Relaxed structures: Pna21 ZnSiN2(010) on P42/nmc HfO2(100)

2 cells of ZnSiN2(010) on 3 of HfO2(100), with [001] along [001]; the film is strained by +2.7% and +2.2% in the plane and −1.4% along its normal. The learned potential PET-MAD placed the film on the substrate, for up to three pairs of terminations. DFT then relaxed up to 6 Å on each side of the interface, with the rest of the substrate held and the rest of the film rigid, and the same atoms of each slab alone.

The interface (33 Hf, 48 N, 66 O, 24 Si and 24 Zn atoms), relaxed in r2SCAN+rVV10:
195
Lattice="0 5.1523 0 -10.6927 0 0 0 0 50.4" pbc="T T F"
O -8.911 0.911 6.52
O -5.347 0.911 6.52
O -1.782 0.911 6.52
O -8.912 3.343 6.586
O -5.348 3.343 6.586
O -1.783 3.343 6.586
Hf -7.129 2.046 6.861
Hf -3.565 2.046 6.861
Hf -0.001 2.046 6.861
Hf -8.91 4.676 8.125
Hf -5.346 4.676 8.125
Hf -1.782 4.676 8.125
O -10.692 0.693 8.372
O -7.127 0.693 8.372
O -3.563 0.693 8.372
O -7.129 3.313 8.419
O -3.565 3.313 8.419
O -0.001 3.313 8.419
O -8.912 4.135 10.185
O -5.348 4.135 10.185
O -1.784 4.135 10.185
O -8.91 1.568 10.342
O -5.346 1.568 10.342
O -1.782 1.568 10.342
Hf -10.691 2.522 10.352
Hf -7.126 2.522 10.352
Hf -3.562 2.522 10.352
Hf -8.911 0 12.025
Hf -5.346 0 12.025
Hf -1.782 0 12.025
O -7.128 1.038 12.025
O -3.564 1.038 12.025
O 0 1.038 12.025
O -7.128 3.615 12.025
O -3.564 3.615 12.025
O 0 3.615 12.025
O -8.911 1.538 13.807
O -5.346 1.538 13.807
O -1.782 1.538 13.807
Hf -7.128 2.576 13.807
Hf -3.564 2.576 13.807
Hf 0 2.576 13.807
O -8.911 4.114 13.807
O -5.346 4.114 13.807
O -1.782 4.114 13.807
Hf -8.911 0 15.589
Hf -5.346 0 15.589
Hf -1.782 0 15.589
O -7.128 1.038 15.589
O -3.564 1.038 15.589
O 0 1.038 15.589
O -7.128 3.615 15.589
O -3.564 3.615 15.589
O 0 3.615 15.589
O -8.911 1.538 17.371
O -5.346 1.538 17.371
O -1.782 1.538 17.371
Hf -7.128 2.576 17.371
Hf -3.564 2.576 17.371
Hf 0 2.576 17.371
O -8.911 4.114 17.371
O -5.346 4.114 17.371
O -1.782 4.114 17.371
Hf -8.911 0 19.153
Hf -5.346 0 19.153
Hf -1.782 0 19.153
O -7.128 1.038 19.153
O -3.564 1.038 19.153
O 0 1.038 19.153
O -7.128 3.615 19.153
O -3.564 3.615 19.153
O 0 3.615 19.153
O -1.793 1.618 20.783
O -8.971 1.492 20.932
O -5.281 1.518 20.932
Hf -7.136 2.586 20.918
O -8.716 4.101 20.911
O -5.509 4.088 20.927
Hf -3.531 2.609 20.989
Hf -0.027 2.566 20.951
O -1.814 4.13 21.043
O -7.129 1.192 22.49
Hf -8.874 0.069 22.644
Hf -5.362 0.14 22.634
O -0.138 0.837 22.62
O -3.478 1.08 22.683
O -10.196 3.427 22.783
O -3.983 3.668 22.885
Hf -1.896 4.946 22.942
O -7.156 3.867 23.163
O -1.801 3.169 23.773
O -8.81 1.359 24.334
Hf -0.111 2.121 24.347
O -5.432 1.208 24.381
Hf -3.54 2.344 24.555
Hf -6.997 2.513 24.641
O -1.822 0.867 24.787
O -5.174 3.427 25.413
O -10.378 3.52 25.55
N -2.802 3.036 26.463
N -7.856 3.138 26.517
Zn -2.459 1.058 26.886
Si -9.48 3.76 26.872
Si -4.325 3.759 26.852
N -4.296 0.298 27.028
N -9.599 0.303 27.073
Zn -7.927 1.231 27.108
Zn -1.546 3.626 28.122
N -10.291 2.875 28.163
N -5.031 2.891 28.182
Si -5.032 1.128 28.333
Zn -6.866 3.708 28.286
Si -10.377 1.11 28.361
N -6.722 0.607 28.533
N -1.374 0.588 28.479
N -4.066 0.653 29.737
N -9.413 0.649 29.773
Si -7.721 1.127 29.919
Si -2.373 1.121 29.863
Zn -9.559 3.71 29.881
Zn -4.189 3.712 29.86
N -7.644 2.893 30.015
N -2.277 2.891 29.968
N -1.681 0.311 31.239
N -7.011 0.312 31.27
Zn -10.487 1.14 31.429
Zn -5.115 1.14 31.413
Si -6.945 3.702 31.4
Si -1.607 3.699 31.377
N -10.614 3.212 31.564
N -5.258 3.214 31.558
N -7.933 3.207 32.773
N -2.587 3.207 32.773
Zn -7.8 1.125 32.938
Zn -2.454 1.125 32.938
Si -9.622 3.702 32.936
Si -4.275 3.702 32.936
N -9.698 0.314 33.097
N -4.351 0.314 33.097
N -10.307 2.888 34.319
N -4.961 2.888 34.319
Si -10.391 1.125 34.478
Si -5.044 1.125 34.478
Zn -6.87 3.7 34.473
Zn -1.524 3.7 34.473
N -6.736 0.631 34.636
N -1.389 0.631 34.636
N -9.409 0.63 35.857
N -4.062 0.63 35.857
Si -7.718 1.125 36.016
Si -2.372 1.125 36.016
Zn -9.543 3.699 36.02
Zn -4.197 3.699 36.02
N -7.633 2.889 36.172
N -2.286 2.889 36.172
N -7.024 0.314 37.397
N -1.677 0.314 37.397
Zn -10.473 1.126 37.555
Zn -5.127 1.126 37.555
Si -6.949 3.702 37.556
Si -1.602 3.702 37.556
N -10.606 3.209 37.719
N -5.259 3.209 37.719
N -7.933 3.207 38.931
N -2.587 3.207 38.931
Zn -7.802 1.128 39.086
Zn -2.455 1.128 39.086
Si -9.623 3.702 39.1
Si -4.277 3.702 39.1
N -9.698 0.313 39.247
N -4.351 0.313 39.247
N -10.305 2.894 40.485
N -4.959 2.894 40.485
Si -10.383 1.13 40.627
Si -5.037 1.13 40.627
Zn -6.858 3.703 40.582
Zn -1.512 3.703 40.582
N -6.738 0.642 40.768
N -1.392 0.642 40.768
N -9.403 0.622 42.014
N -4.057 0.622 42.014
Si -7.724 1.099 42.177
Si -2.377 1.099 42.177
Zn -9.492 3.711 42.27
Zn -4.145 3.711 42.27
N -7.662 2.865 42.353
N -2.315 2.865 42.353
Si -6.639 3.775 43.379
Si -1.293 3.775 43.379
N -6.965 0.261 43.485
N -1.619 0.261 43.485
Zn -10.597 1.258 43.586
Zn -5.25 1.258 43.586
N -10.554 3.137 43.873
N -5.208 3.137 43.873

The strained slab of Pna21 ZnSiN2(010) alone (48 N, 24 Si and 24 Zn atoms), relaxed in r2SCAN+rVV10:
96
Lattice="0 5.1523 0 -10.6927 0 0 0 0 30.72" pbc="T T F"
N -7.885 3.142 6.735
N -2.539 3.142 6.734
Zn -7.921 1.255 7.019
Zn -2.575 1.255 7.019
N -9.649 0.259 7.115
N -4.302 0.259 7.115
Si -9.325 3.772 7.211
Si -3.979 3.772 7.211
N -10.346 2.861 8.248
N -5 2.861 8.249
Zn -6.832 3.712 8.343
Zn -1.485 3.712 8.343
Si -10.407 1.095 8.422
Si -5.061 1.095 8.422
N -6.742 0.617 8.593
N -1.395 0.617 8.593
N -9.422 0.641 9.833
N -4.076 0.641 9.833
Si -7.724 1.125 9.979
Si -2.378 1.125 9.978
Zn -9.543 3.701 10.019
Zn -4.197 3.701 10.019
N -7.644 2.887 10.123
N -2.298 2.887 10.122
N -7.035 0.309 11.358
N -1.689 0.309 11.358
Zn -10.485 1.127 11.517
Zn -5.138 1.127 11.517
Si -6.962 3.698 11.504
Si -1.616 3.698 11.504
N -10.619 3.206 11.675
N -5.272 3.206 11.675
N -7.943 3.206 12.886
N -2.597 3.206 12.886
Si -9.632 3.701 13.05
Si -4.285 3.701 13.05
Zn -7.81 1.124 13.052
Zn -2.463 1.124 13.052
N -9.707 0.312 13.21
N -4.361 0.312 13.21
N -10.317 2.887 14.432
N -4.971 2.887 14.432
Si -10.4 1.123 14.592
Si -5.054 1.123 14.592
Zn -6.88 3.699 14.587
Zn -1.534 3.699 14.587
N -6.746 0.63 14.75
N -1.399 0.63 14.75
N -9.419 0.628 15.971
N -4.072 0.628 15.971
Si -7.728 1.123 16.13
Si -2.382 1.123 16.13
Zn -9.553 3.698 16.133
Zn -4.207 3.698 16.133
N -7.643 2.888 16.286
N -2.296 2.888 16.286
N -7.034 0.313 17.511
N -1.687 0.313 17.511
Zn -10.483 1.125 17.669
Zn -5.136 1.125 17.669
Si -6.958 3.7 17.669
Si -1.612 3.7 17.669
N -10.616 3.208 17.832
N -5.269 3.208 17.832
N -7.943 3.206 19.044
N -2.597 3.206 19.044
Zn -7.812 1.127 19.199
Zn -2.465 1.127 19.199
Si -9.633 3.7 19.213
Si -4.287 3.7 19.213
N -9.708 0.312 19.361
N -4.361 0.312 19.361
N -10.315 2.892 20.598
N -4.969 2.892 20.598
Si -10.393 1.128 20.74
Si -5.047 1.128 20.74
Zn -6.868 3.702 20.695
Zn -1.521 3.702 20.695
N -6.748 0.64 20.881
N -1.402 0.64 20.881
N -9.413 0.621 22.128
N -4.067 0.621 22.128
Si -7.733 1.097 22.291
Si -2.387 1.097 22.291
Zn -9.502 3.71 22.383
Zn -4.155 3.71 22.383
N -7.671 2.863 22.467
N -2.325 2.863 22.467
Si -6.649 3.773 23.493
Si -1.303 3.773 23.493
N -6.975 0.259 23.599
N -1.629 0.259 23.599
Zn -10.607 1.257 23.699
Zn -5.26 1.257 23.699
N -10.564 3.135 23.987
N -5.218 3.135 23.987

The interface (33 Hf, 48 N, 66 O, 24 Si and 24 Zn atoms), relaxed in r2SCAN+rVV10:
195
Lattice="0 5.1523 0 -10.6927 0 0 0 0 50.4" pbc="T T F"
O -8.911 0.911 6.556
O -5.347 0.911 6.556
O -1.782 0.911 6.556
O -8.912 3.343 6.621
O -5.348 3.343 6.621
O -1.783 3.343 6.621
Hf -7.129 2.046 6.896
Hf -3.565 2.046 6.896
Hf -0.001 2.046 6.896
Hf -8.91 4.676 8.161
Hf -5.346 4.676 8.161
Hf -1.782 4.676 8.161
O -10.692 0.693 8.408
O -7.127 0.693 8.408
O -3.563 0.693 8.408
O -7.129 3.313 8.455
O -3.565 3.313 8.455
O -0.001 3.313 8.455
O -8.912 4.135 10.221
O -5.348 4.135 10.221
O -1.784 4.135 10.221
O -8.91 1.568 10.377
O -5.346 1.568 10.377
O -1.782 1.568 10.377
Hf -10.691 2.522 10.387
Hf -7.126 2.522 10.387
Hf -3.562 2.522 10.387
Hf -8.911 0 12.06
Hf -5.346 0 12.06
Hf -1.782 0 12.06
O -7.128 1.038 12.06
O -3.564 1.038 12.06
O 0 1.038 12.06
O -7.128 3.615 12.06
O -3.564 3.615 12.06
O 0 3.615 12.06
O -8.911 1.538 13.843
O -5.346 1.538 13.843
O -1.782 1.538 13.843
Hf -7.128 2.576 13.843
Hf -3.564 2.576 13.843
Hf 0 2.576 13.843
O -8.911 4.114 13.843
O -5.346 4.114 13.843
O -1.782 4.114 13.843
Hf -8.911 0 15.625
Hf -5.346 0 15.625
Hf -1.782 0 15.625
O -7.128 1.038 15.625
O -3.564 1.038 15.625
O 0 1.038 15.625
O -7.128 3.615 15.625
O -3.564 3.615 15.625
O 0 3.615 15.625
O -8.911 1.538 17.407
O -5.346 1.538 17.407
O -1.782 1.538 17.407
Hf -7.128 2.576 17.407
Hf -3.564 2.576 17.407
Hf 0 2.576 17.407
O -8.911 4.114 17.407
O -5.346 4.114 17.407
O -1.782 4.114 17.407
Hf -8.911 0 19.189
Hf -5.346 0 19.189
Hf -1.782 0 19.189
O -7.128 1.038 19.189
O -3.564 1.038 19.189
O 0 1.038 19.189
O -7.128 3.615 19.189
O -3.564 3.615 19.189
O 0 3.615 19.189
O -5.348 1.576 20.833
O -1.823 1.611 20.794
Hf -3.594 2.527 20.891
Hf -0.043 2.568 20.942
O -8.948 4.09 20.925
Hf -7.079 2.594 20.989
O -1.642 4.147 21.019
O -8.873 1.497 21.086
O -5.408 4.126 21.077
O -0.161 1.023 22.587
Hf -8.858 0.046 22.66
O -3.453 3.398 22.738
O -6.979 0.964 22.816
O -7.35 3.551 22.848
O -3.627 0.785 22.857
O -10.524 3.643 22.915
Hf -1.826 4.788 22.995
Hf -5.389 4.775 23.082
O -9.044 1.396 24.29
Hf -0.186 2.22 24.293
Hf -3.531 2.127 24.449
O -5.259 3.324 24.418
O -1.691 0.965 24.55
Hf -7.069 2.204 24.617
O -1.836 3.5 24.612
O -5.343 0.93 24.882
O -7.748 4.042 25.33
N -3.063 1.887 26.629
N -7.989 1.859 26.659
Si -8.256 3.553 26.806
Zn -4.823 0.926 26.861
N -9.925 4.052 26.903
Zn -9.635 0.854 26.955
N -4.588 4.177 27.117
Si -3.106 3.451 27.154
Zn -2.041 1.009 28.149
N -1.882 4.112 28.115
N -7.288 4.141 28.169
Zn -7.354 1.03 28.334
Si -0.2 3.575 28.252
N -0.141 1.8 28.398
Si -5.629 3.622 28.371
N -5.526 1.865 28.526
N -10.262 4.399 29.674
Si -10.18 1.011 29.838
Zn -8.357 3.601 29.846
N -4.931 4.424 29.776
Si -4.827 1.036 29.887
Zn -3.046 3.603 29.921
N -8.498 1.519 30.015
N -3.125 1.522 29.988
N -0.47 1.521 31.208
N -5.821 1.532 31.256
Si -7.512 1.03 31.392
Si -2.157 1.036 31.378
Zn -5.712 3.601 31.429
Zn -0.328 3.602 31.382
N -7.601 4.423 31.55
N -2.231 4.425 31.553
N -8.195 1.845 32.772
N -2.849 1.845 32.772
Zn -10.105 1.033 32.927
Zn -4.758 1.033 32.927
Si -8.279 3.608 32.932
Si -2.933 3.608 32.932
N -9.97 4.102 33.09
N -4.624 4.102 33.09
N -7.297 4.103 34.311
N -1.951 4.103 34.311
Zn -7.431 1.034 34.474
Zn -2.085 1.034 34.474
Si -5.607 3.609 34.47
Si -0.26 3.609 34.47
N -5.521 1.844 34.626
N -0.174 1.844 34.626
N -10.258 4.419 35.851
N -4.912 4.419 35.851
Si -10.183 1.031 36.01
Si -4.837 1.031 36.01
Zn -8.361 3.607 36.009
Zn -3.015 3.607 36.009
N -8.494 1.524 36.173
N -3.147 1.524 36.173
N -5.822 1.526 37.385
N -0.475 1.526 37.385
Si -7.51 1.031 37.548
Si -2.164 1.031 37.548
Zn -5.688 3.608 37.55
Zn -0.342 3.608 37.55
N -7.586 4.419 37.709
N -2.24 4.419 37.709
N -8.195 1.845 38.93
N -2.849 1.845 38.93
Zn -10.096 1.025 39.073
Zn -4.75 1.025 39.073
Si -8.275 3.61 39.093
Si -2.928 3.61 39.093
N -9.966 4.099 39.239
N -4.62 4.099 39.239
N -7.298 4.096 40.474
N -1.952 4.096 40.474
Zn -7.403 1.021 40.583
Zn -2.057 1.021 40.583
Si -5.605 3.603 40.613
Si -0.258 3.603 40.613
N -5.501 1.834 40.765
N -0.154 1.834 40.765
N -10.273 4.41 42.012
N -4.926 4.41 42.012
Si -10.185 1.018 42.182
Si -4.838 1.018 42.182
Zn -8.427 3.586 42.257
Zn -3.081 3.586 42.257
N -8.512 1.545 42.362
N -3.166 1.545 42.362
Si -7.35 0.799 43.385
Si -2.003 0.799 43.385
N -5.843 1.552 43.494
N -0.497 1.552 43.494
Zn -5.956 3.476 43.547
Zn -0.61 3.476 43.547
N -7.587 4.404 43.849
N -2.241 4.404 43.849

The strained slab of Pna21 ZnSiN2(010) alone (48 N, 24 Si and 24 Zn atoms), relaxed in r2SCAN+rVV10:
96
Lattice="0 5.1523 0 -10.6927 0 0 0 0 30.24" pbc="T T F"
N -8.209 1.822 6.514
N -2.863 1.822 6.514
Zn -9.859 0.913 6.803
Zn -4.513 0.913 6.803
N -9.943 4.13 6.865
N -4.597 4.129 6.865
Si -8.437 3.377 6.957
Si -3.091 3.377 6.957
N -7.279 4.122 7.991
N -1.932 4.121 7.991
Zn -7.365 1.011 8.102
Zn -2.019 1.011 8.102
Si -5.606 3.598 8.172
Si -0.26 3.599 8.172
N -5.521 1.841 8.351
N -0.175 1.841 8.351
N -10.292 4.415 9.591
N -4.946 4.415 9.591
Si -10.189 1.029 9.744
Si -4.842 1.029 9.745
Zn -8.395 3.601 9.774
Zn -3.049 3.601 9.774
N -8.496 1.52 9.889
N -3.15 1.52 9.889
N -5.829 1.526 11.118
N -0.482 1.526 11.118
Si -7.519 1.036 11.265
Si -2.172 1.036 11.265
Zn -5.702 3.602 11.281
Zn -0.356 3.603 11.281
N -7.6 4.423 11.43
N -2.254 4.423 11.43
N -8.204 1.845 12.654
N -2.857 1.845 12.654
Zn -10.113 1.033 12.809
Zn -4.767 1.033 12.809
Si -8.287 3.609 12.813
Si -2.941 3.609 12.813
N -9.979 4.102 12.972
N -4.632 4.102 12.972
N -7.306 4.104 14.193
N -1.959 4.104 14.193
Zn -7.44 1.034 14.355
Zn -2.093 1.034 14.355
Si -5.615 3.609 14.351
Si -0.269 3.609 14.351
N -5.529 1.844 14.508
N -0.183 1.844 14.508
N -10.267 4.419 15.733
N -4.92 4.419 15.733
Si -10.191 1.032 15.891
Si -4.845 1.032 15.891
Zn -8.37 3.607 15.89
Zn -3.023 3.607 15.89
N -8.502 1.524 16.054
N -3.156 1.524 16.054
N -5.83 1.526 17.266
N -0.484 1.526 17.266
Si -7.518 1.031 17.43
Si -2.172 1.031 17.43
Zn -5.697 3.608 17.432
Zn -0.35 3.608 17.432
N -7.594 4.42 17.59
N -2.248 4.42 17.59
N -8.204 1.845 18.812
N -2.857 1.845 18.812
Zn -10.104 1.026 18.954
Zn -4.758 1.026 18.954
Si -8.283 3.61 18.975
Si -2.937 3.61 18.975
N -9.975 4.099 19.121
N -4.628 4.099 19.121
N -7.307 4.096 20.355
N -1.961 4.096 20.355
Zn -7.411 1.022 20.465
Zn -2.065 1.022 20.465
Si -5.613 3.603 20.494
Si -0.267 3.603 20.494
N -5.509 1.835 20.647
N -0.163 1.835 20.647
N -10.281 4.41 21.893
N -4.935 4.41 21.893
Si -10.193 1.018 22.064
Si -4.847 1.018 22.064
Zn -8.436 3.586 22.139
Zn -3.089 3.586 22.139
N -8.521 1.545 22.243
N -3.174 1.545 22.243
Si -7.358 0.8 23.266
Si -2.012 0.8 23.266
N -5.852 1.553 23.375
N -0.505 1.553 23.375
Zn -5.964 3.476 23.429
Zn -0.618 3.476 23.429
N -7.596 4.404 23.731
N -2.249 4.404 23.731
